Relaxed crystal structures

Ge (I-43m), relaxed in r2SCAN+rVV10:
{"group": "I-43m", "cell": {"a": 10.447}, "sites": [["Ge", "2a", 0, 0, 0], ["Ge", "8c", 0.3645, 0.3645, 0.3645], ["Ge", "12d", 0.25, 0.5, 0], ["Ge", "24g", 0.4153, 0.4153, 0.1443]]}

Ge (P6122), relaxed in r2SCAN+rVV10:
{"group": "P6_122", "cell": {"a": 5.65, "c": 5.292}, "sites": [["Ge", "6b", 0.2325, 0.465, 0.25]]}

Ge (Cmcm), relaxed in r2SCAN+rVV10:
{"group": "Cmcm", "cell": {"a": 3.99, "b": 11.142, "c": 13.15}, "sites": [["Ge", "8f", 0, 0.2432, 0.5553], ["Ge", "8f", 0, 0.5708, 0.3426], ["Ge", "8f", 0, 0.0291, 0.5911]]}

Ge (C2/m), relaxed in r2SCAN+rVV10:
{"group": "C2/m", "cell": {"a": 13.059, "b": 4.001, "c": 52.655, "beta": 92.84}, "sites": [["Ge", "4i", 0.0923, 0, 0.0041], ["Ge", "4i", 0.8263, 0, 0.0367], ["Ge", "4i", 0.5603, 0, 0.0692], ["Ge", "4i", 0.2944, 0, 0.1018], ["Ge", "4i", 0.0284, 0, 0.1343], ["Ge", "4i", 0.7624, 0, 0.1669], ["Ge", "4i", 0.4964, 0, 0.1994], ["Ge", "4i", 0.2304, 0, 0.232], ["Ge", "4i", 0.9645, 0, 0.2645], ["Ge", "4i", 0.6984, 0, 0.2972], ["Ge", "4i", 0.4326, 0, 0.3295], ["Ge", "4i", 0.1663, 0, 0.3625], ["Ge", "4i", 0.9011, 0, 0.3946], ["Ge", "4i", 0.636, 0, 0.4279], ["Ge", "4i", 0.3809, 0, 0.4622], ["Ge", "4i", 0.6417, 0, 0.0284], ["Ge", "4i", 0.3757, 0, 0.061], ["Ge", "4i", 0.1097, 0, 0.0935], ["Ge", "4i", 0.8437, 0, 0.1261], ["Ge", "4i", 0.5777, 0, 0.1586], ["Ge", "4i", 0.3117, 0, 0.1912], ["Ge", "4i", 0.0458, 0, 0.2237], ["Ge", "4i", 0.7797, 0, 0.2564], ["Ge", "4i", 0.5138, 0, 0.2888], ["Ge", "4i", 0.2477, 0, 0.3216], ["Ge", "4i", 0.982, 0, 0.3538], ["Ge", "4i", 0.7162, 0, 0.3868], ["Ge", "4i", 0.448, 0, 0.419], ["Ge", "4i", 0.1706, 0, 0.4544], ["Ge", "4i", 0.9856, 0, 0.477]]}

Ge (C2/m), relaxed in r2SCAN+rVV10:
{"group": "C2/m", "cell": {"a": 12.99, "b": 4.002, "c": 40.835, "beta": 95.29}, "sites": [["Ge", "4i", 0.9632, 0, 0.0264], ["Ge", "4i", 0.703, 0, 0.0686], ["Ge", "4i", 0.4429, 0, 0.1108], ["Ge", "4i", 0.1827, 0, 0.153], ["Ge", "4i", 0.9225, 0, 0.1951], ["Ge", "4i", 0.6623, 0, 0.2374], ["Ge", "4i", 0.4022, 0, 0.2793], ["Ge", "4i", 0.1419, 0, 0.3219], ["Ge", "4i", 0.8824, 0, 0.3635], ["Ge", "4i", 0.6233, 0, 0.4067], ["Ge", "4i", 0.3741, 0, 0.4511], ["Ge", "4i", 0.7766, 0, 0.0157], ["Ge", "4i", 0.5165, 0, 0.0579], ["Ge", "4i", 0.2563, 0, 0.1001], ["Ge", "4i", 0.9961, 0, 0.1422], ["Ge", "4i", 0.7359, 0, 0.1845], ["Ge", "4i", 0.4758, 0, 0.2265], ["Ge", "4i", 0.2155, 0, 0.269], ["Ge", "4i", 0.9556, 0, 0.3107], ["Ge", "4i", 0.6956, 0, 0.3535], ["Ge", "4i", 0.4332, 0, 0.3952], ["Ge", "4i", 0.1628, 0, 0.441], ["Ge", "4i", 0.9817, 0, 0.4703]]}

Ge (P-4m2), relaxed in r2SCAN+rVV10:
{"group": "P-4m2", "cell": {"a": 3.945, "c": 15.746}, "sites": [["Ge", "1a", 0, 0, 0], ["Ge", "2g", 0, 0.5, 0.0909], ["Ge", "2f", 0.5, 0.5, 0.1818], ["Ge", "2g", 0, 0.5, 0.727], ["Ge", "2e", 0, 0, 0.3641], ["Ge", "2g", 0, 0.5, 0.4659]]}

Ge (P222), relaxed in r2SCAN+rVV10:
{"group": "P222", "cell": {"a": 5.691, "b": 5.606, "c": 16.039}, "sites": [["Ge", "4u", 0.1815, 0.1212, 0.0694], ["Ge", "2r", 0.5, 0, 0.1599], ["Ge", "2s", 0, 0.5, 0.1297], ["Ge", "4u", 0.2476, 0.7254, 0.2343], ["Ge", "2q", 0, 0, 0.3186], ["Ge", "2t", 0.5, 0.5, 0.328], ["Ge", "4u", 0.2491, 0.2438, 0.4115], ["Ge", "1f", 0.5, 0, 0.5], ["Ge", "1g", 0, 0.5, 0.5]]}

Ge (P2/m), relaxed in r2SCAN+rVV10:
{"group": "P2/m", "cell": {"a": 7.972, "b": 3.97, "c": 38.837, "beta": 92.94}, "sites": [["Ge", "2m", 0.1631, 0, 0], ["Ge", "2n", 0.2465, 0.5, 0.0421], ["Ge", "2n", 0.7742, 0.5, 0.0421], ["Ge", "2n", 0.0204, 0.5, 0.0824], ["Ge", "2n", 0.5189, 0.5, 0.076], ["Ge", "2m", 0.0294, 0, 0.1181], ["Ge", "2m", 0.5283, 0, 0.1136], ["Ge", "2m", 0.2934, 0, 0.1523], ["Ge", "2m", 0.7826, 0, 0.1523], ["Ge", "2n", 0.3011, 0.5, 0.189], ["Ge", "2n", 0.7933, 0.5, 0.189], ["Ge", "2n", 0.0561, 0.5, 0.2248], ["Ge", "2n", 0.5565, 0.5, 0.2263], ["Ge", "2m", 0.0654, 0, 0.2617], ["Ge", "2m", 0.5656, 0, 0.2628], ["Ge", "2m", 0.3233, 0, 0.2987], ["Ge", "2m", 0.8259, 0, 0.2987], ["Ge", "2n", 0.3329, 0.5, 0.3354], ["Ge", "2n", 0.8347, 0.5, 0.3354], ["Ge", "2n", 0.0929, 0.5, 0.3721], ["Ge", "2n", 0.5929, 0.5, 0.3717], ["Ge", "2m", 0.1021, 0, 0.4087], ["Ge", "2m", 0.6021, 0, 0.4084], ["Ge", "2m", 0.3615, 0, 0.4451], ["Ge", "2m", 0.8609, 0, 0.4451], ["Ge", "2n", 0.3706, 0.5, 0.4817], ["Ge", "2n", 0.8702, 0.5, 0.4818]]}

Ge (Cmmm), relaxed in r2SCAN+rVV10:
{"group": "Cmmm", "cell": {"a": 3.939, "b": 37.985, "c": 7.941}, "sites": [["Ge", "4k", 0, 0, 0.1636], ["Ge", "8n", 0, 0.4569, 0.2366], ["Ge", "4i", 0, 0.4159, 0], ["Ge", "4j", 0, 0.422, 0.5], ["Ge", "4i", 0, 0.1209, 0], ["Ge", "4j", 0, 0.1166, 0.5], ["Ge", "8n", 0, 0.1561, 0.2545], ["Ge", "8n", 0, 0.3062, 0.2526], ["Ge", "4i", 0, 0.2691, 0], ["Ge", "4j", 0, 0.2686, 0.5]]}

Ge (R-3m), relaxed in r2SCAN+rVV10:
{"group": "R-3m", "cell": {"a": 3.987, "c": 152.663}, "sites": [["Ge", "3a", 0, 0, 0], ["Ge", "6c", 0, 0, 0.6751], ["Ge", "6c", 0, 0, 0.6913], ["Ge", "6c", 0, 0, 0.3635], ["Ge", "6c", 0, 0, 0.3795], ["Ge", "6c", 0, 0, 0.0516], ["Ge", "6c", 0, 0, 0.0676], ["Ge", "6c", 0, 0, 0.7397], ["Ge", "6c", 0, 0, 0.7557], ["Ge", "6c", 0, 0, 0.4277], ["Ge", "6c", 0, 0, 0.4438], ["Ge", "6c", 0, 0, 0.1158], ["Ge", "6c", 0, 0, 0.1319], ["Ge", "6c", 0, 0, 0.8039], ["Ge", "6c", 0, 0, 0.8199], ["Ge", "6c", 0, 0, 0.492]]}

Ge (P2/m), relaxed in r2SCAN+rVV10:
{"group": "P2/m", "cell": {"a": 7.968, "b": 3.965, "c": 33.193, "beta": 93.44}, "sites": [["Ge", "2m", 0.1632, 0, 0], ["Ge", "2n", 0.2484, 0.5, 0.0493], ["Ge", "2n", 0.776, 0.5, 0.0493], ["Ge", "2n", 0.024, 0.5, 0.0965], ["Ge", "2n", 0.5221, 0.5, 0.0891], ["Ge", "2m", 0.0345, 0, 0.1384], ["Ge", "2m", 0.5332, 0, 0.1331], ["Ge", "2m", 0.2999, 0, 0.1785], ["Ge", "2m", 0.7891, 0, 0.1785], ["Ge", "2n", 0.3092, 0.5, 0.2214], ["Ge", "2n", 0.8013, 0.5, 0.2214], ["Ge", "2n", 0.0657, 0.5, 0.2633], ["Ge", "2n", 0.5662, 0.5, 0.2651], ["Ge", "2m", 0.0765, 0, 0.3065], ["Ge", "2m", 0.5769, 0, 0.3078], ["Ge", "2m", 0.3361, 0, 0.3499], ["Ge", "2m", 0.8387, 0, 0.35], ["Ge", "2n", 0.3472, 0.5, 0.3929], ["Ge", "2n", 0.8491, 0.5, 0.3929], ["Ge", "2n", 0.1091, 0.5, 0.4359], ["Ge", "2n", 0.6086, 0.5, 0.4354], ["Ge", "2m", 0.12, 0, 0.4788], ["Ge", "2m", 0.6193, 0, 0.4785]]}
